Relaxed surfaces of NiP (Cmc21)

Miller indices refer to the conventional cell with roughly a = 10.2 Å, b = 6.0 Å, c = 4.9 Å. A slab's termination, or an adsorbate's site, needn't be the most stable one. Unless it was free, the lattice is the bulk crystal's, which may come from another functional.

A (100) slab (12 Ni and 12 P atoms), relaxed in r2SCAN with the first 8 atoms held:
24
Lattice="4.9408 0 0 0 5.8901 0 0 0 22.6011" pbc="T T F"
P 0.864 1.84 10.422
P 3.335 4.05 10.422
Ni 2.529 0.332 10.562
Ni 0.059 5.558 10.562
P 4.07 1.11 12.04
Ni 2.379 2.634 12.04
Ni 4.85 3.256 12.04
P 1.6 4.78 12.04
P 1.526 1.731 6.981
P 3.997 4.159 6.981
Ni 4.799 0.308 7.374
Ni 2.329 5.582 7.374
Ni 0.006 2.596 8.46
Ni 2.476 3.294 8.46
P 3.218 1.212 8.599
P 0.748 4.678 8.599
Ni 2.585 0.284 13.719
P 0.954 1.813 13.733
P 3.424 4.077 13.733
Ni 0.114 5.606 13.719
Ni 2.528 2.615 14.995
Ni 0.057 3.275 14.995
P 4.168 1.197 15.377
P 1.698 4.693 15.377

A (100) slab (12 Ni and 12 P atoms), relaxed in r2SCAN with the first 12 atoms held:
24
Lattice="4.9408 0 0 0 5.8901 0 0 0 22.6011" pbc="T T F"
P 1.526 1.731 5.731
P 3.997 4.159 5.731
Ni 4.799 0.308 6.124
Ni 2.329 5.582 6.124
Ni 0.006 2.596 7.21
Ni 2.476 3.294 7.21
P 3.218 1.212 7.349
P 0.748 4.678 7.349
P 0.864 1.84 9.172
P 3.335 4.05 9.172
Ni 2.529 0.332 9.312
Ni 0.059 5.558 9.312
P 4.002 1.053 10.797
Ni 2.398 2.704 10.795
Ni 4.868 3.186 10.795
P 1.532 4.837 10.797
Ni 2.566 0.278 12.494
P 0.939 1.821 12.492
P 3.41 4.069 12.492
Ni 0.096 5.612 12.494
Ni 2.509 2.612 13.759
Ni 0.039 3.278 13.759
P 4.153 1.204 14.146
P 1.683 4.686 14.146

A (100) slab (12 Ni and 12 P atoms), relaxed in r2SCAN with the first 12 atoms held:
24
Lattice="4.9408 0 0 0 5.8901 0 0 0 22.6011" pbc="T T F"
P 4.168 1.197 5.974
P 1.698 4.693 5.974
Ni 2.528 2.615 6.356
Ni 0.057 3.275 6.356
Ni 2.585 0.284 7.632
P 0.954 1.813 7.618
P 3.424 4.077 7.618
Ni 0.114 5.606 7.632
P 4.07 1.11 9.312
Ni 2.379 2.634 9.312
Ni 4.85 3.256 9.312
P 1.6 4.78 9.312
Ni 2.547 0.318 10.767
Ni 0.077 5.572 10.767
P 0.918 1.846 10.933
P 3.388 4.044 10.933
P 3.231 1.206 12.74
P 0.761 4.684 12.74
Ni 0.018 2.599 12.874
Ni 2.488 3.291 12.874
Ni 4.813 0.309 13.969
Ni 2.342 5.581 13.969
P 1.539 1.732 14.36
P 4.009 4.158 14.36

A (100) slab with H added as an adsorbate (1 H, 24 Ni and 24 P atoms), relaxed in r2SCAN with the first 24 atoms held:
49
Lattice="4.9408 5.8901 0 -4.9408 5.8901 0 0 0 22.6011" pbc="T T F"
P -0.773 1.197 5.974
P -3.243 4.693 5.974
P 1.698 4.693 5.974
P -0.773 7.087 5.974
Ni 0.057 3.275 6.356
Ni -2.413 8.505 6.356
Ni 2.528 8.505 6.356
Ni 0.057 9.165 6.356
P 0.954 1.813 7.618
P -1.517 4.077 7.618
Ni 0.114 5.606 7.632
Ni -2.356 6.174 7.632
Ni 2.585 6.174 7.632
P 0.954 7.703 7.618
P -1.517 9.967 7.618
Ni 0.114 11.496 7.632
P -0.87 1.11 9.312
Ni -0.091 3.256 9.312
P -3.341 4.78 9.312
P 1.6 4.78 9.312
P -0.87 7 9.312
Ni -2.562 8.524 9.312
Ni 2.379 8.524 9.312
Ni -0.091 9.146 9.312
Ni 0.075 5.573 10.795
Ni -2.392 6.198 10.786
Ni 2.542 6.209 10.772
Ni 0.071 11.454 10.759
P 0.908 1.829 10.906
P -1.557 4.03 10.937
P 3.384 4.045 10.927
P 0.908 7.734 10.918
P 0.886 4.701 12.731
P -1.667 7.115 12.735
P 3.266 7.103 12.734
P 0.776 10.579 12.727
Ni 0.061 2.63 12.845
Ni -2.435 3.291 12.922
Ni 2.562 3.304 12.909
Ni 0.069 8.489 12.887
Ni -0.085 0.333 13.957
Ni -2.585 5.609 13.973
Ni 2.408 5.594 14.008
Ni -0.076 6.195 13.953
P -0.925 4.178 14.263
P -3.365 7.645 14.348
P 1.58 7.62 14.374
P -0.859 10.068 14.382
H -0.638 3.685 15.558

A (100) slab with H added as an adsorbate (1 H, 24 Ni and 24 P atoms), relaxed in r2SCAN with the first 24 atoms held:
49
Lattice="4.9408 5.8901 0 -4.9408 5.8901 0 0 0 22.6011" pbc="T T F"
P -0.944 4.159 5.731
P -3.414 7.621 5.731
P 1.526 7.621 5.731
P -0.944 10.049 5.731
Ni -0.141 0.308 6.124
Ni -2.612 5.582 6.124
Ni 2.329 5.582 6.124
Ni -0.141 6.199 6.124
Ni 0.006 2.596 7.21
Ni -2.465 3.294 7.21
Ni 2.476 3.294 7.21
Ni 0.006 8.486 7.21
P 0.748 4.678 7.349
P -1.723 7.102 7.349
P 3.218 7.102 7.349
P 0.748 10.568 7.349
P 0.864 1.84 9.172
P -1.606 4.05 9.172
P 3.335 4.05 9.172
P 0.864 7.73 9.172
Ni 0.059 5.558 9.312
Ni -2.412 6.222 9.312
Ni 2.529 6.222 9.312
Ni 0.059 11.448 9.312
Ni -0.07 3.183 10.8
P -3.405 4.844 10.801
P 1.54 4.839 10.802
P -0.936 6.948 10.782
P 3.999 6.938 10.804
Ni -2.538 8.589 10.808
Ni 2.398 8.596 10.771
Ni -0.071 9.078 10.836
P 0.925 1.825 12.481
P -1.523 4.059 12.489
P 3.411 4.076 12.486
Ni 0.106 5.647 12.48
Ni -2.381 6.144 12.549
Ni 2.598 6.157 12.543
P 1.036 7.724 12.471
Ni 0.108 11.493 12.502
Ni 0.054 9.135 13.729
Ni 0.038 3.288 13.763
Ni -2.465 8.544 13.773
Ni 2.533 8.512 13.809
P -0.857 7.106 14.027
P -0.754 1.211 14.169
P -3.267 4.667 14.176
P 1.668 4.701 14.167
H -0.546 6.503 15.27

A (100) slab with S added as an adsorbate (24 Ni, 24 P and 1 S atoms), relaxed in r2SCAN with the first 24 atoms held:
49
Lattice="4.9408 5.8901 0 -4.9408 5.8901 0 0 0 22.6011" pbc="T T F"
P -0.944 4.159 5.731
P -3.414 7.621 5.731
P 1.526 7.621 5.731
P -0.944 10.049 5.731
Ni -0.141 0.308 6.124
Ni -2.612 5.582 6.124
Ni 2.329 5.582 6.124
Ni -0.141 6.199 6.124
Ni 0.006 2.596 7.21
Ni -2.465 3.294 7.21
Ni 2.476 3.294 7.21
Ni 0.006 8.486 7.21
P 0.748 4.678 7.349
P -1.723 7.102 7.349
P 3.218 7.102 7.349
P 0.748 10.568 7.349
P 0.864 1.84 9.172
P -1.606 4.05 9.172
P 3.335 4.05 9.172
P 0.864 7.73 9.172
Ni 0.059 5.558 9.312
Ni -2.412 6.222 9.312
Ni 2.529 6.222 9.312
Ni 0.059 11.448 9.312
Ni -0.065 3.181 10.82
P -3.428 4.836 10.787
P 1.583 4.799 10.767
P -0.931 6.966 10.801
P 3.997 6.955 10.8
Ni -2.551 8.56 10.777
Ni 2.377 8.594 10.81
Ni -0.095 9.109 10.78
Ni 0.092 5.556 12.237
Ni -2.449 6.168 12.38
P -1.574 4.102 12.461
P 3.377 4.072 12.461
Ni 2.545 6.192 12.489
P 0.886 7.718 12.454
Ni 0.061 11.505 12.501
P 0.976 1.866 12.56
Ni -0.031 3.338 13.737
Ni 2.486 8.515 13.717
Ni 0.016 9.137 13.84
Ni -2.511 8.679 13.945
P -0.806 1.235 14.133
P -3.271 4.721 14.101
P 1.479 4.87 14.092
P -0.937 7.296 14.731
S -1.212 9.069 15.767

A (100) slab with S added as an adsorbate (24 Ni, 24 P and 1 S atoms), relaxed in r2SCAN with the first 24 atoms held:
49
Lattice="4.9408 5.8901 0 -4.9408 5.8901 0 0 0 22.6011" pbc="T T F"
P -0.944 4.159 5.731
P -3.414 7.621 5.731
P 1.526 7.621 5.731
P -0.944 10.049 5.731
Ni -0.141 0.308 6.124
Ni -2.612 5.582 6.124
Ni 2.329 5.582 6.124
Ni -0.141 6.199 6.124
Ni 0.006 2.596 7.21
Ni -2.465 3.294 7.21
Ni 2.476 3.294 7.21
Ni 0.006 8.486 7.21
P 0.748 4.678 7.349
P -1.723 7.102 7.349
P 3.218 7.102 7.349
P 0.748 10.568 7.349
P 0.864 1.84 9.172
P -1.606 4.05 9.172
P 3.335 4.05 9.172
P 0.864 7.73 9.172
Ni 0.059 5.558 9.312
Ni -2.412 6.222 9.312
Ni 2.529 6.222 9.312
Ni 0.059 11.448 9.312
Ni -0.073 3.211 10.748
P 1.545 4.779 10.715
P -0.885 1.061 10.813
P -3.434 4.842 10.821
P -0.924 6.95 10.794
Ni -2.547 8.553 10.789
Ni 2.419 8.591 10.838
Ni -0.07 9.066 10.803
Ni 2.485 6.15 12.198
P 0.936 1.884 12.433
Ni -2.382 6.206 12.446
P -1.537 4.087 12.493
P 3.419 4.099 12.542
Ni 0.065 5.639 12.484
P 0.955 7.748 12.508
Ni 0.09 11.594 12.728
Ni 0.072 3.4 13.803
Ni 2.548 8.532 13.804
Ni 0.043 9.176 13.798
Ni -2.495 8.554 13.896
P 1.723 4.883 14.05
P -0.842 7.105 14.139
P -3.244 4.719 14.166
P -0.671 1.311 14.334
S 0.906 2.198 15.541

A (100) slab with S added as an adsorbate (24 Ni, 24 P and 1 S atoms), relaxed in r2SCAN with the first 24 atoms held:
49
Lattice="4.9408 5.8901 0 -4.9408 5.8901 0 0 0 22.6011" pbc="T T F"
P -0.944 4.159 5.731
P -3.414 7.621 5.731
P 1.526 7.621 5.731
P -0.944 10.049 5.731
Ni -0.141 0.308 6.124
Ni -2.612 5.582 6.124
Ni 2.329 5.582 6.124
Ni -0.141 6.199 6.124
Ni 0.006 2.596 7.21
Ni -2.465 3.294 7.21
Ni 2.476 3.294 7.21
Ni 0.006 8.486 7.21
P 0.748 4.678 7.349
P -1.723 7.102 7.349
P 3.218 7.102 7.349
P 0.748 10.568 7.349
P 0.864 1.84 9.172
P -1.606 4.05 9.172
P 3.335 4.05 9.172
P 0.864 7.73 9.172
Ni 0.059 5.558 9.312
Ni -2.412 6.222 9.312
Ni 2.529 6.222 9.312
Ni 0.059 11.448 9.312
Ni -0.068 3.186 10.805
P -3.4 4.842 10.799
P 1.554 4.826 10.787
P -0.947 6.943 10.795
P 3.988 6.939 10.808
Ni -2.542 8.576 10.809
Ni 2.392 8.598 10.773
Ni -0.082 9.083 10.812
Ni 0.08 5.617 12.398
P 1.017 7.719 12.437
P 0.921 1.811 12.488
P -1.546 4.059 12.501
P 3.407 4.063 12.483
Ni 0.093 11.489 12.454
Ni 2.565 6.14 12.576
Ni -2.374 6.153 12.595
Ni 0.041 9.125 13.704
Ni 0.022 3.266 13.76
Ni -2.468 8.53 13.767
Ni 2.511 8.497 13.796
P -0.853 7.087 14.119
P -0.782 1.185 14.155
P -3.297 4.657 14.174
P 1.616 4.698 14.174
S -0.255 6.356 15.831

A (100) slab (24 Ni and 24 P atoms), relaxed in r2SCAN with the first 24 atoms held:
48
Lattice="4.9408 5.8901 0 -4.9408 5.8901 0 0 0 22.6011" pbc="T T F"
P -0.944 4.159 5.731
P -3.414 7.621 5.731
P 1.526 7.621 5.731
P -0.944 10.049 5.731
Ni -0.141 0.308 6.124
Ni -2.612 5.582 6.124
Ni 2.329 5.582 6.124
Ni -0.141 6.199 6.124
Ni 0.006 2.596 7.21
Ni -2.465 3.294 7.21
Ni 2.476 3.294 7.21
Ni 0.006 8.486 7.21
P 0.748 4.678 7.349
P -1.723 7.102 7.349
P 3.218 7.102 7.349
P 0.748 10.568 7.349
P 0.864 1.84 9.172
P -1.606 4.05 9.172
P 3.335 4.05 9.172
P 0.864 7.73 9.172
Ni 0.059 5.558 9.312
Ni -2.412 6.222 9.312
Ni 2.529 6.222 9.312
Ni 0.059 11.448 9.312
Ni -0.071 3.192 10.798
P -3.41 4.843 10.799
P 1.532 4.84 10.798
P -0.937 6.946 10.797
P 4.006 6.947 10.794
Ni -2.542 8.594 10.798
Ni 2.4 8.597 10.798
Ni -0.072 9.081 10.794
P 0.937 1.83 12.495
P -1.531 4.078 12.488
P 3.406 4.075 12.485
Ni 0.093 5.621 12.498
Ni -2.378 6.177 12.494
Ni 2.56 6.179 12.487
P 0.933 7.719 12.49
Ni 0.091 11.509 12.498
Ni 0.036 3.289 13.759
Ni -2.435 8.517 13.764
Ni 2.504 8.516 13.754
Ni 0.031 9.171 13.76
P -0.793 1.215 14.147
P -3.268 4.695 14.146
P 1.679 4.7 14.146
P -0.798 7.1 14.154

A (310) slab (18 Ni and 18 P atoms), relaxed in r2SCAN:
36
Lattice="4.9408 0 0 0 10.1763 0 0 0 21.7653" pbc="T T F"
P 1.582 6.613 7.056
P 0.681 9.843 7.14
P 0.913 3.354 7.15
Ni 4.905 7.941 8.004
Ni 0.018 5.338 8.085
Ni 2.291 8.606 8.08
Ni 0.119 1.521 8.191
Ni 2.519 2.096 8.194
Ni 2.408 4.698 8.165
P 3.539 0.067 8.696
P 3.249 6.684 8.673
P 4.095 3.428 8.844
P 1.471 1.588 10.03
P 1.13 4.993 10.02
P 0.953 8.438 9.963
Ni 4.805 0.159 10.693
Ni 2.534 3.438 10.729
Ni 2.503 6.959 10.82
Ni 0.033 3.115 10.945
Ni 0.063 6.635 11.036
Ni 2.335 9.915 11.072
P 3.6 5.081 11.746
P 3.941 8.485 11.735
P 3.423 1.635 11.802
P 1.625 6.646 12.921
P 0.778 3.39 13.092
P 1.069 10.007 13.07
Ni 4.879 5.376 13.6
Ni 0.048 7.977 13.572
Ni 2.589 8.553 13.574
Ni 4.761 1.468 13.685
Ni 2.489 4.736 13.68
Ni 2.435 2.133 13.762
P 3.151 0.231 14.625
P 3.383 6.72 14.615
P 4.053 3.46 14.709

A (310) slab with H added as an adsorbate (1 H, 36 Ni and 36 P atoms), relaxed in r2SCAN with the first 38 atoms held:
73
Lattice="9.8816 0 0 0 10.1763 0 0 0 21.7653" pbc="T T F"
P 1.582 6.613 5.806
P 6.523 6.613 5.806
P 0.913 3.354 5.9
P 5.853 3.354 5.9
P 0.681 9.843 5.89
P 5.621 9.843 5.89
Ni 0.018 5.338 6.835
Ni 4.959 5.338 6.835
Ni 4.905 7.941 6.754
Ni 9.846 7.941 6.754
Ni 2.291 8.606 6.83
Ni 7.231 8.606 6.83
Ni 0.119 1.521 6.941
Ni 5.06 1.521 6.941
Ni 2.519 2.096 6.944
Ni 7.46 2.096 6.944
Ni 2.408 4.698 6.915
Ni 7.349 4.698 6.915
P 3.539 0.067 7.446
P 8.48 0.067 7.446
P 3.249 6.684 7.423
P 8.189 6.684 7.423
P 4.095 3.428 7.594
P 9.036 3.428 7.594
P 0.953 8.438 8.713
P 5.894 8.438 8.713
P 1.471 1.588 8.78
P 6.412 1.588 8.78
P 1.13 4.993 8.77
P 6.071 4.993 8.77
Ni 4.805 0.159 9.443
Ni 9.746 0.159 9.443
Ni 2.534 3.438 9.479
Ni 7.474 3.438 9.479
Ni 2.503 6.959 9.57
Ni 7.444 6.959 9.57
Ni 0.033 3.115 9.695
Ni 4.974 3.115 9.695
Ni 0.068 6.638 9.801
Ni 5.007 6.634 9.795
Ni 2.335 9.9 9.849
Ni 7.278 9.918 9.814
P 3.381 1.636 10.541
P 8.362 1.643 10.539
P 3.606 5.076 10.507
P 8.542 5.081 10.493
P 3.946 8.487 10.475
P 8.874 8.484 10.499
P 1.647 6.639 11.682
P 6.549 6.655 11.675
P 0.861 9.895 11.677
P 0.832 3.342 11.847
P 5.734 3.427 11.826
P 6.13 10.059 11.861
Ni 4.818 1.497 12.345
Ni 9.835 5.333 12.344
Ni 0.026 7.902 12.329
Ni 4.981 8.024 12.334
Ni 2.542 8.596 12.28
Ni 9.699 1.444 12.427
Ni 7.437 4.739 12.433
Ni 4.873 5.397 12.366
Ni 7.542 8.514 12.371
Ni 7.376 2.129 12.501
Ni 2.5 4.745 12.457
Ni 2.485 2.138 12.589
P 3.311 0.196 13.343
P 8.077 0.226 13.397
P 9.003 3.434 13.446
P 8.329 6.671 13.388
P 3.37 6.775 13.371
P 4.069 3.458 13.466
H 3.766 0.034 14.682

A (310) slab with H added as an adsorbate (1 H, 36 Ni and 36 P atoms), relaxed in r2SCAN with the first 38 atoms held:
73
Lattice="9.8816 0 0 0 10.1763 0 0 0 21.7653" pbc="T T F"
P 1.582 6.613 5.806
P 6.523 6.613 5.806
P 0.913 3.354 5.9
P 5.853 3.354 5.9
P 0.681 9.843 5.89
P 5.621 9.843 5.89
Ni 0.018 5.338 6.835
Ni 4.959 5.338 6.835
Ni 4.905 7.941 6.754
Ni 9.846 7.941 6.754
Ni 2.291 8.606 6.83
Ni 7.231 8.606 6.83
Ni 0.119 1.521 6.941
Ni 5.06 1.521 6.941
Ni 2.519 2.096 6.944
Ni 7.46 2.096 6.944
Ni 2.408 4.698 6.915
Ni 7.349 4.698 6.915
P 3.539 0.067 7.446
P 8.48 0.067 7.446
P 3.249 6.684 7.423
P 8.189 6.684 7.423
P 4.095 3.428 7.594
P 9.036 3.428 7.594
P 0.953 8.438 8.713
P 5.894 8.438 8.713
P 1.471 1.588 8.78
P 6.412 1.588 8.78
P 1.13 4.993 8.77
P 6.071 4.993 8.77
Ni 4.805 0.159 9.443
Ni 9.746 0.159 9.443
Ni 2.534 3.438 9.479
Ni 7.474 3.438 9.479
Ni 2.503 6.959 9.57
Ni 7.444 6.959 9.57
Ni 0.033 3.115 9.695
Ni 4.974 3.115 9.695
Ni 0.058 6.628 9.777
Ni 5.017 6.625 9.831
Ni 2.332 9.912 9.834
Ni 7.276 9.917 9.827
P 3.971 8.49 10.444
P 3.619 5.064 10.477
P 8.522 5.086 10.509
P 8.882 8.485 10.488
P 3.434 1.632 10.552
P 8.369 1.636 10.55
P 1.555 6.616 11.663
P 6.575 6.631 11.665
P 0.763 3.381 11.835
P 6.06 10.037 11.846
P 5.698 3.38 11.851
P 1.125 10.047 11.868
Ni 2.576 8.513 12.231
Ni 0.037 7.985 12.345
Ni 5.011 8.003 12.308
Ni 7.534 8.537 12.333
Ni 9.683 1.461 12.448
Ni 2.474 4.721 12.399
Ni 4.89 5.355 12.373
Ni 9.79 5.356 12.386
Ni 4.736 1.448 12.454
Ni 2.408 2.1 12.5
Ni 7.352 2.109 12.507
Ni 7.42 4.718 12.454
P 3.415 6.725 13.264
P 3.129 0.182 13.375
P 8.078 0.214 13.396
P 8.312 6.716 13.384
P 4.025 3.437 13.471
P 8.98 3.432 13.469
H 3.024 6.725 14.624

A (310) slab with S added as an adsorbate (36 Ni, 36 P and 1 S atoms), relaxed in r2SCAN with the first 38 atoms held:
73
Lattice="9.8816 0 0 0 10.1763 0 0 0 21.7653" pbc="T T F"
P 1.582 6.613 5.806
P 6.523 6.613 5.806
P 0.913 3.354 5.9
P 5.853 3.354 5.9
P 0.681 9.843 5.89
P 5.621 9.843 5.89
Ni 0.018 5.338 6.835
Ni 4.959 5.338 6.835
Ni 4.905 7.941 6.754
Ni 9.846 7.941 6.754
Ni 2.291 8.606 6.83
Ni 7.231 8.606 6.83
Ni 0.119 1.521 6.941
Ni 5.06 1.521 6.941
Ni 2.519 2.096 6.944
Ni 7.46 2.096 6.944
Ni 2.408 4.698 6.915
Ni 7.349 4.698 6.915
P 3.539 0.067 7.446
P 8.48 0.067 7.446
P 3.249 6.684 7.423
P 8.189 6.684 7.423
P 4.095 3.428 7.594
P 9.036 3.428 7.594
P 0.953 8.438 8.713
P 5.894 8.438 8.713
P 1.471 1.588 8.78
P 6.412 1.588 8.78
P 1.13 4.993 8.77
P 6.071 4.993 8.77
Ni 4.805 0.159 9.443
Ni 9.746 0.159 9.443
Ni 2.534 3.438 9.479
Ni 7.474 3.438 9.479
Ni 2.503 6.959 9.57
Ni 7.444 6.959 9.57
Ni 0.033 3.115 9.695
Ni 4.974 3.115 9.695
Ni 0.068 6.641 9.806
Ni 5.004 6.636 9.809
Ni 2.324 9.923 9.867
Ni 7.259 9.923 9.86
P 3.567 5.09 10.489
P 8.527 5.095 10.488
P 3.92 8.503 10.494
P 8.88 8.501 10.491
P 8.373 1.648 10.552
P 3.428 1.653 10.61
P 1.624 6.642 11.674
P 6.556 6.619 11.659
P 0.825 9.903 11.659
P 0.779 3.313 11.842
P 5.751 3.332 11.827
P 5.896 9.946 11.771
Ni 4.869 5.345 12.322
Ni 9.816 5.346 12.331
Ni 4.951 7.922 12.3
Ni 9.879 7.913 12.324
Ni 7.489 8.548 12.295
Ni 2.514 8.617 12.291
Ni 2.484 4.735 12.424
Ni 7.42 4.709 12.416
Ni 7.453 2.112 12.525
Ni 4.828 1.476 12.579
Ni 2.457 2.116 12.578
Ni 9.807 1.363 12.838
P 3.336 6.743 13.346
P 7.998 0.196 13.419
P 4.09 3.482 13.445
P 8.286 6.691 13.366
P 9.013 3.487 13.467
P 3.188 0.136 13.598
S 1.585 1.213 14.428

A (310) slab (36 Ni and 36 P atoms), relaxed in r2SCAN with the first 38 atoms held:
72
Lattice="9.8816 0 0 0 10.1763 0 0 0 21.7653" pbc="T T F"
P 1.582 6.613 5.806
P 6.523 6.613 5.806
P 0.913 3.354 5.9
P 5.853 3.354 5.9
P 0.681 9.843 5.89
P 5.621 9.843 5.89
Ni 0.018 5.338 6.835
Ni 4.959 5.338 6.835
Ni 4.905 7.941 6.754
Ni 9.846 7.941 6.754
Ni 2.291 8.606 6.83
Ni 7.231 8.606 6.83
Ni 0.119 1.521 6.941
Ni 5.06 1.521 6.941
Ni 2.519 2.096 6.944
Ni 7.46 2.096 6.944
Ni 2.408 4.698 6.915
Ni 7.349 4.698 6.915
P 3.539 0.067 7.446
P 8.48 0.067 7.446
P 3.249 6.684 7.423
P 8.189 6.684 7.423
P 4.095 3.428 7.594
P 9.036 3.428 7.594
P 0.953 8.438 8.713
P 5.894 8.438 8.713
P 1.471 1.588 8.78
P 6.412 1.588 8.78
P 1.13 4.993 8.77
P 6.071 4.993 8.77
Ni 4.805 0.159 9.443
Ni 9.746 0.159 9.443
Ni 2.534 3.438 9.479
Ni 7.474 3.438 9.479
Ni 2.503 6.959 9.57
Ni 7.444 6.959 9.57
Ni 0.033 3.115 9.695
Ni 4.974 3.115 9.695
Ni 0.063 6.635 9.785
Ni 5.005 6.634 9.787
Ni 2.335 9.915 9.824
Ni 7.275 9.917 9.827
P 3.597 5.084 10.494
P 8.539 5.083 10.494
P 3.942 8.486 10.483
P 8.883 8.485 10.482
P 3.427 1.636 10.551
P 8.368 1.636 10.551
P 1.623 6.646 11.67
P 6.563 6.646 11.669
P 0.776 3.388 11.839
P 5.716 3.39 11.839
P 1.067 10.011 11.816
P 6.018 10.016 11.826
Ni 4.876 5.377 12.348
Ni 9.818 5.376 12.349
Ni 0.047 7.979 12.323
Ni 4.989 7.982 12.324
Ni 2.586 8.556 12.317
Ni 7.529 8.553 12.318
Ni 4.756 1.468 12.441
Ni 9.698 1.468 12.44
Ni 2.486 4.736 12.43
Ni 7.427 4.736 12.429
Ni 2.431 2.13 12.51
Ni 7.371 2.13 12.51
P 3.144 0.229 13.379
P 8.086 0.228 13.379
P 3.383 6.724 13.363
P 8.324 6.722 13.364
P 4.05 3.46 13.458
P 8.991 3.458 13.459
